Relaxed structures from a DFT study of S on As's site at the Ga core of the 90° Shockley partial in GaAs (F-43m)

They can include metastable forms and reference structures, such as a clean host or a free molecule. Learned potentials proposed many of the starting structures, and made any amorphous part.

The defect in the dipole's cell (As287Ga288S, charge +2, net moment 1 μB), relaxed in r2SCAN:
576
Lattice="19.6274 -19.6999 0.0151 21.968 19.6999 -0.0305 0 0 16.0337" pbc="T T T"
Ga 22.72 -15.988 0.011
As 15.68 -13.529 0.009
Ga 18 -12.705 0.01
As 10.981 -10.253 0.02
As 17.97 -10.246 0.008
Ga 20.289 -9.431 0.005
As 20.325 -6.973 0.007
As 27.203 -6.99 0
Ga 22.643 -6.152 0.003
Ga 29.507 -6.2 0.019
Ga 8.59 -6.133 0.012
Ga 15.704 -6.139 0.003
As 8.506 -3.657 0.028
As 15.826 -3.681 0.001
As 22.763 -3.693 0.002
As 29.564 -3.743 0.012
Ga 3.807 -2.875 0.023
Ga 18.189 -2.867 0.005
Ga 25.084 -2.864 -0.006
As 18.511 -0.421 0.014
Ga 1.114 0.426 0.001
Ga 7.923 0.412 0.044
Ga 20.841 0.423 -0.008
As 35.448 2.827 0.002
As 21.138 2.87 -0.002
As 14.355 2.995 -0.01
Ga 23.472 3.706 -0.005
Ga 37.757 3.714 -0.014
Ga 16.643 3.751 -0.001
As 30.602 6.103 0.029
As 16.71 6.185 0.005
As 23.582 6.161 -0.002
Ga 19.006 6.99 -0.003
Ga 25.912 6.972 0.001
Ga 32.938 6.955 -0.002
As 12.134 9.41 -0.014
As 19.025 9.437 0.002
As 25.947 9.435 -0.002
Ga 14.432 10.205 0.025
Ga 28.272 10.25 0.008
Ga 21.322 10.263 -0.007
As 21.283 12.719 -0.011
As 28.245 12.72 -0.006
Ga 16.69 13.463 -0.01
Ga 23.585 13.539 -0.013
As 23.474 15.997 -0.024
Ga 18.852 16.799 -0.022
As 3.478 -0.42 0.061
Ga 30.587 3.616 0.084
As 14.406 12.644 0.068
Ga 31.875 -3.016 0.215
Ga 13.882 0.614 0.255
As 32.435 -0.626 0.724
Ga 11.62 0.638 1.268
As 34.729 -0.618 1.739
Ga 12.176 -6.055 1.949
As 12.231 -3.563 1.868
As 28.791 -0.476 1.948
Ga 24.324 0.426 1.933
As 10.972 2.948 1.883
Ga 6.493 3.741 1.946
Ga 8.707 7.014 1.942
As 16.986 -16.815 2.008
Ga 19.286 -15.979 2.013
As 19.171 -13.53 2.01
As 26.054 -13.518 1.985
Ga 14.47 -12.743 2.015
Ga 21.474 -12.709 2.006
As 14.466 -10.26 2.009
As 21.441 -10.257 2.005
As 28.309 -10.258 1.988
Ga 30.618 -9.507 2
Ga 9.815 -9.398 2.026
Ga 16.801 -9.432 2.014
Ga 23.743 -9.433 2.006
As 30.608 -7.081 2.008
As 16.84 -6.963 2.02
As 23.771 -6.982 2.005
As 9.827 -6.9 2.013
Ga 19.178 -6.152 2.013
Ga 26.075 -6.174 2.001
As 5.015 -3.688 2.029
As 19.304 -3.692 2.019
As 26.167 -3.718 1.998
Ga 35.108 -3.037 2.007
Ga 21.643 -2.859 2.003
Ga 28.471 -2.934 2.013
Ga 14.679 -2.813 1.986
As 21.966 -0.411 1.986
Ga 17.471 0.42 2.045
Ga 39.284 0.434 1.963
As 4.236 2.877 2.001
As 17.709 2.871 2.007
As 24.635 2.872 1.988
Ga 34.155 3.574 2.007
Ga 20.019 3.699 2.005
Ga 27.009 3.667 1.997
Ga 13.22 3.835 1.962
As 27.088 6.137 2
As 34.101 6.075 1.994
As 13.273 6.247 2
As 20.126 6.153 2.003
Ga 29.436 6.938 2.039
Ga 15.581 6.99 2.009
Ga 22.435 6.984 2.002
As 15.584 9.423 2.025
As 22.47 9.442 2
As 29.462 9.427 2.013
Ga 17.875 10.242 2.007
Ga 24.785 10.262 2.001
As 17.836 12.689 2.006
As 24.757 12.724 1.995
Ga 20.12 13.524 1.995
Ga 27.073 13.548 2.003
As 20.01 15.978 1.982
Ga 22.288 16.817 1.979
As 21.982 19.276 1.973
Ga 32.893 -6.302 2.115
Ga 7.328 -2.829 2.071
As 15.159 -0.396 2.075
Ga 4.619 0.439 2.065
As 31.71 2.771 2.137
As 32.856 -3.872 2.24
As 7 -0.37 2.158
Ga 31.035 0.396 2.453
As 11.647 -0.351 3.628
Ga 11.147 -2.767 3.923
As 38.087 -0.428 3.908
Ga 27.645 0.403 3.902
Ga 35.698 0.417 3.875
Ga 9.886 3.822 3.913
As 9.853 6.244 3.942
As 20.441 -16.821 4.015
Ga 22.724 -15.981 4.018
As 15.677 -13.54 4.013
As 22.619 -13.537 4.011
Ga 17.998 -12.714 4.012
Ga 24.912 -12.724 4.002
As 10.98 -10.263 4.025
As 17.971 -10.257 4.012
As 24.87 -10.28 4.005
Ga 27.162 -9.476 3.996
Ga 13.303 -9.391 4.005
Ga 20.29 -9.439 4.01
As 20.328 -6.982 4.01
As 27.16 -7.045 4.005
As 13.323 -6.899 3.985
Ga 29.47 -6.334 4.011
Ga 22.642 -6.155 4.007
Ga 15.681 -6.112 4.022
Ga 8.665 -6.035 4.027
As 29.462 -3.919 4.001
As 36.241 -3.767 4.03
As 22.76 -3.7 4.004
As 15.774 -3.644 4.032
As 8.684 -3.525 4.028
Ga 3.783 -2.889 4.022
Ga 18.16 -2.85 4.019
Ga 25.075 -2.877 3.998
As 3.451 -0.432 4.016
As 25.344 -0.424 3.973
Ga 1.128 0.428 3.995
Ga 20.865 0.421 4.022
As 28.149 2.827 4.024
As 14.276 2.887 3.958
As 21.151 2.871 4.004
As 35.418 2.859 3.994
As 7.603 3.007 3.983
Ga 16.585 3.692 4.005
Ga 23.485 3.701 3.996
Ga 37.755 3.702 3.975
As 16.68 6.143 4.013
As 23.594 6.162 4
Ga 32.939 6.942 4.007
Ga 12.146 7.026 4.003
Ga 18.983 6.963 4.007
Ga 25.924 6.981 4.002
As 12.132 9.449 4.01
As 19.012 9.414 4.007
As 25.967 9.451 4.001
Ga 14.444 10.198 4.038
Ga 21.31 10.248 4.005
Ga 28.297 10.285 4.01
As 21.272 12.705 4
As 28.301 12.771 3.999
Ga 16.692 13.483 4.018
Ga 23.572 13.526 3.996
As 23.456 15.983 3.986
Ga 18.855 16.819 3.978
As 18.508 -0.407 4.076
Ga 14.001 0.43 4.058
Ga 30.57 3.609 4.132
As 30.596 6.095 4.072
As 14.426 12.625 4.078
Ga 31.671 -3.044 4.243
Ga 8.015 0.62 4.217
As 31.155 -0.639 4.771
Ga 10.399 0.631 5.465
As 28.851 -0.623 5.762
As 34.786 -0.479 5.925
Ga 39.251 0.424 5.925
As 10.943 2.968 5.921
As 16.961 -16.822 6.013
Ga 19.269 -15.99 6.016
As 19.161 -13.537 6.019
As 26.053 -13.505 6.019
Ga 14.508 -12.701 6.018
Ga 21.466 -12.716 6.017
As 21.432 -10.264 6.017
As 28.312 -10.254 6.001
As 14.484 -10.232 6.006
Ga 30.614 -9.478 6.03
Ga 9.816 -9.404 6.031
Ga 16.816 -9.423 6.015
Ga 23.735 -9.445 6.008
As 30.607 -7.051 6.039
As 16.854 -6.963 6.011
As 23.757 -6.996 6.012
As 9.826 -6.911 6.03
Ga 19.188 -6.152 6.013
Ga 26.061 -6.203 6.011
Ga 12.171 -6.06 6.008
As 26.128 -3.758 6.011
As 5.004 -3.705 6.015
As 19.315 -3.697 6.01
As 12.221 -3.566 6.001
Ga 28.427 -3.028 5.986
Ga 21.652 -2.865 6.009
Ga 35.083 -2.943 6.017
Ga 7.318 -2.849 6.014
As 21.979 -0.418 6.017
Ga 4.505 0.438 6.022
Ga 24.301 0.437 5.997
As 4.24 2.887 6.003
As 17.692 2.867 6.013
As 24.618 2.881 6.008
Ga 13.256 3.736 5.982
Ga 20.014 3.689 6.005
Ga 26.975 3.695 6.001
Ga 34.236 3.691 6.037
Ga 6.503 3.758 6.024
As 20.123 6.147 6.01
As 13.26 6.177 5.996
As 27.076 6.156 6.013
As 34.155 6.155 6.011
Ga 8.713 7.012 5.964
Ga 15.563 6.967 6.02
Ga 22.435 6.974 6.005
Ga 29.42 6.965 6.049
As 15.577 9.406 6.04
As 22.47 9.433 6.006
As 29.456 9.443 6.022
Ga 17.873 10.223 6.012
Ga 24.784 10.251 6.005
As 17.842 12.668 6.01
As 24.753 12.713 5.998
Ga 20.118 13.528 6.001
Ga 27.068 13.534 5.998
As 20.008 15.987 5.988
Ga 22.287 16.824 5.987
As 21.98 19.284 5.96
Ga 32.903 -6.289 6.093
Ga 14.637 -2.781 6.055
As 6.816 -0.416 6.093
Ga 17.312 0.425 6.068
As 32.871 -3.855 6.172
As 14.902 -0.328 6.191
As 31.911 2.824 6.151
Ga 32.556 0.442 6.458
As 10.174 -0.411 7.708
Ga 10.827 -2.809 7.922
As 25.502 -0.422 7.938
Ga 27.897 0.416 7.897
Ga 35.937 0.393 7.882
Ga 9.871 3.799 7.949
As 20.434 -16.822 8.018
Ga 22.718 -15.986 8.018
As 15.681 -13.529 8.026
As 22.625 -13.534 8.019
Ga 18.001 -12.706 8.026
Ga 24.907 -12.679 8.012
As 10.98 -10.251 8.041
As 17.97 -10.247 8.024
As 24.882 -10.237 8.014
Ga 13.313 -9.417 8.015
Ga 20.289 -9.431 8.022
Ga 27.185 -9.434 8.005
As 20.325 -6.974 8.023
As 27.204 -6.989 8.016
As 13.352 -6.941 7.992
Ga 22.643 -6.153 8.018
Ga 29.508 -6.2 8.036
Ga 8.595 -6.134 8.036
Ga 15.703 -6.139 8.017
As 36.232 -3.793 8.004
As 8.509 -3.673 8.038
As 15.827 -3.681 8.01
As 22.763 -3.693 8.017
As 29.565 -3.743 8.029
Ga 3.811 -2.873 8.024
Ga 18.19 -2.867 8.017
Ga 25.084 -2.864 8.01
As 18.518 -0.422 8.016
As 38.237 -0.435 7.965
Ga 1.124 0.424 8.018
Ga 20.846 0.423 8
As 35.448 2.828 8.019
As 7.633 2.892 8.008
As 21.139 2.87 8.013
As 28.185 2.855 7.983
As 14.363 3.003 8.017
Ga 23.472 3.706 8.01
Ga 37.758 3.714 8.003
Ga 16.649 3.757 8.02
As 30.602 6.103 8.047
As 9.843 6.223 7.966
As 16.713 6.19 8.024
As 23.581 6.161 8.015
Ga 12.144 6.993 7.999
Ga 19.009 6.993 8.016
Ga 25.911 6.971 8.018
Ga 32.938 6.957 8.017
As 12.137 9.419 8.005
As 19.026 9.439 8.02
As 25.947 9.433 8.015
Ga 14.435 10.21 8.044
Ga 28.272 10.25 8.026
Ga 21.323 10.264 8.011
As 21.283 12.72 8.006
As 28.247 12.717 8.01
Ga 16.692 13.466 8.008
Ga 23.585 13.54 8.002
As 23.476 15.999 7.991
Ga 18.853 16.8 7.995
As 3.482 -0.416 8.064
Ga 7.906 0.429 8.112
Ga 30.587 3.617 8.101
As 14.408 12.648 8.086
Ga 31.876 -3.015 8.232
Ga 13.891 0.623 8.286
As 32.435 -0.625 8.741
Ga 11.65 0.629 9.335
As 34.73 -0.617 9.756
As 12.246 -3.572 9.877
Ga 24.323 0.426 9.949
As 10.975 2.943 9.918
As 16.987 -16.814 10.025
Ga 19.288 -15.98 10.027
As 19.172 -13.53 10.026
As 26.047 -13.501 10.004
Ga 14.471 -12.743 10.031
Ga 21.475 -12.71 10.023
As 14.467 -10.26 10.026
As 21.441 -10.257 10.023
As 28.308 -10.252 10.007
Ga 30.618 -9.504 10.02
Ga 16.801 -9.431 10.03
Ga 23.742 -9.431 10.02
As 30.608 -7.079 10.026
As 16.84 -6.962 10.035
As 23.77 -6.981 10.021
As 9.829 -6.894 10.039
Ga 19.178 -6.151 10.028
Ga 26.075 -6.173 10.017
Ga 12.181 -6.058 9.966
As 5.021 -3.682 10.035
As 19.304 -3.691 10.033
As 26.166 -3.717 10.015
Ga 35.109 -3.036 10.024
Ga 21.643 -2.859 10.018
Ga 28.471 -2.933 10.03
Ga 14.692 -2.81 9.998
As 28.79 -0.476 9.965
As 21.965 -0.41 10
Ga 39.292 0.435 9.984
As 4.231 2.88 10.007
As 17.717 2.871 10.024
As 24.635 2.872 10.004
Ga 34.156 3.574 10.024
Ga 20.023 3.701 10.022
Ga 27.009 3.668 10.014
Ga 6.479 3.765 9.978
Ga 13.219 3.835 9.991
As 27.088 6.138 10.017
As 34.102 6.075 10.011
As 13.275 6.248 10.021
As 20.129 6.155 10.021
Ga 8.702 7.021 9.965
Ga 15.582 6.992 10.029
Ga 22.437 6.986 10.019
As 15.586 9.425 10.043
As 22.472 9.444 10.018
As 29.463 9.429 10.031
Ga 17.876 10.244 10.025
Ga 24.786 10.265 10.017
As 17.837 12.691 10.023
As 24.76 12.727 10.01
Ga 20.121 13.526 10.012
Ga 27.075 13.554 10.014
As 20.012 15.981 9.999
Ga 22.29 16.819 9.993
As 21.994 19.279 9.996
Ga 9.815 -9.393 10.05
Ga 32.893 -6.301 10.133
Ga 7.332 -2.808 10.069
As 15.2 -0.398 10.081
Ga 4.635 0.441 10.064
Ga 17.496 0.417 10.051
Ga 29.436 6.939 10.058
As 7.002 -0.357 10.236
As 31.71 2.771 10.154
As 32.857 -3.87 10.257
Ga 31.034 0.396 10.47
As 11.746 -0.352 11.658
Ga 11.204 -2.742 11.933
As 38.088 -0.428 11.925
Ga 27.642 0.404 11.92
Ga 35.698 0.417 11.892
Ga 9.849 3.802 11.941
As 20.44 -16.82 12.033
Ga 22.724 -15.987 12.027
As 15.678 -13.539 12.03
As 22.619 -13.54 12.03
Ga 17.999 -12.714 12.028
Ga 24.906 -12.712 12.019
As 10.982 -10.263 12.044
As 17.972 -10.256 12.029
As 24.866 -10.271 12.023
Ga 27.161 -9.473 12.015
Ga 13.306 -9.391 12.023
Ga 20.291 -9.438 12.027
As 20.327 -6.981 12.028
As 27.159 -7.042 12.023
As 13.326 -6.9 12.003
Ga 29.469 -6.333 12.029
Ga 22.641 -6.154 12.024
Ga 15.684 -6.111 12.038
As 29.461 -3.919 12.018
As 36.241 -3.767 12.047
As 22.758 -3.699 12.021
As 15.78 -3.644 12.049
As 8.703 -3.471 12.037
Ga 3.784 -2.883 12.019
Ga 25.074 -2.876 12.016
Ga 18.164 -2.849 12.036
As 3.476 -0.425 12.032
As 25.341 -0.423 11.991
Ga 1.139 0.43 12.021
Ga 20.87 0.422 12.039
As 28.148 2.827 12.041
As 14.289 2.877 11.974
As 21.154 2.872 12.021
As 35.42 2.859 12.011
As 7.561 2.983 12.001
Ga 16.587 3.691 12.021
Ga 23.488 3.703 12.013
Ga 37.756 3.703 11.992
As 16.684 6.143 12.03
As 9.843 6.23 11.957
As 23.597 6.165 12.017
Ga 32.94 6.941 12.025
Ga 12.136 7.018 12.021
Ga 18.985 6.964 12.024
Ga 25.927 6.985 12.019
As 12.129 9.443 12.027
As 19.015 9.416 12.024
As 25.971 9.457 12.017
Ga 21.312 10.251 12.022
Ga 28.301 10.292 12.027
As 21.276 12.708 12.016
As 28.307 12.784 12.013
Ga 16.691 13.482 12.035
Ga 23.576 13.53 12.011
As 23.459 15.987 12.001
Ga 18.855 16.819 11.995
Ga 8.668 -6.008 12.051
As 18.517 -0.406 12.093
Ga 14.052 0.411 12.067
Ga 30.57 3.608 12.149
As 30.597 6.095 12.089
Ga 14.44 10.195 12.055
As 14.425 12.623 12.096
Ga 31.67 -3.043 12.261
Ga 8.087 0.595 12.293
As 31.153 -0.639 12.788
Ga 10.316 0.596 13.365
As 28.849 -0.623 13.779
As 34.783 -0.48 13.94
Ga 39.25 0.425 13.941
As 10.936 2.92 13.918
As 16.962 -16.821 14.031
Ga 19.27 -15.988 14.034
As 19.161 -13.536 14.037
As 26.047 -13.49 14.037
Ga 14.509 -12.7 14.035
Ga 21.466 -12.717 14.035
As 21.432 -10.264 14.034
As 28.311 -10.255 14.017
As 14.485 -10.232 14.024
Ga 30.613 -9.479 14.046
Ga 9.816 -9.401 14.046
Ga 16.817 -9.422 14.032
Ga 23.733 -9.443 14.028
As 16.854 -6.961 14.029
As 23.756 -6.995 14.031
As 9.829 -6.903 14.045
Ga 19.188 -6.15 14.032
Ga 26.061 -6.203 14.029
Ga 12.177 -6.059 14.025
As 26.127 -3.757 14.028
As 4.996 -3.676 14.029
As 19.314 -3.695 14.03
As 12.233 -3.568 14.021
Ga 28.426 -3.028 14.003
Ga 7.316 -2.873 14.028
Ga 21.652 -2.864 14.028
Ga 35.082 -2.944 14.033
As 21.976 -0.417 14.04
Ga 24.299 0.437 14.017
As 4.243 2.892 14.024
As 17.697 2.868 14.029
As 24.618 2.881 14.026
Ga 13.235 3.716 13.985
Ga 20.017 3.691 14.022
Ga 26.975 3.695 14.019
Ga 6.497 3.781 14.016
As 20.126 6.15 14.026
As 13.255 6.161 14.008
As 27.077 6.157 14.03
As 34.156 6.153 14.027
Ga 8.712 7.012 13.976
Ga 15.556 6.96 14.034
Ga 22.439 6.979 14.021
As 22.475 9.44 14.023
As 29.457 9.445 14.038
Ga 17.871 10.22 14.028
Ga 24.791 10.261 14.021
As 17.841 12.666 14.026
As 24.762 12.728 14.014
Ga 20.118 13.527 14.018
Ga 27.081 13.547 14.012
As 20.008 15.986 14.004
Ga 22.288 16.824 14.004
As 21.979 19.283 13.976
As 30.606 -7.052 14.055
Ga 32.902 -6.29 14.109
Ga 14.648 -2.782 14.075
S 6.736 -0.405 14.129
Ga 4.474 0.442 14.064
Ga 17.326 0.425 14.09
Ga 34.237 3.69 14.053
Ga 29.42 6.966 14.065
As 15.575 9.4 14.056
As 32.87 -3.856 14.189
As 14.928 -0.333 14.211
As 31.911 2.823 14.167
Ga 32.555 0.442 14.474
As 10.176 -0.412 15.635
Ga 10.83 -2.802 15.933
Ga 27.897 0.416 15.914
Ga 35.934 0.392 15.897
Ga 9.868 3.776 15.93
As 20.435 -16.82 16.039
As 22.625 -13.536 16.038
Ga 24.906 -12.679 16.034
As 24.882 -10.238 16.034
Ga 13.313 -9.416 16.033
Ga 27.185 -9.436 16.022
As 13.353 -6.939 16.011
As 36.231 -3.795 16.02
As 25.503 -0.422 15.956
As 38.233 -0.436 15.979
As 7.62 2.869 15.986
As 28.185 2.855 15.999
As 9.838 6.205 15.974
Ga 12.139 6.982 16.007
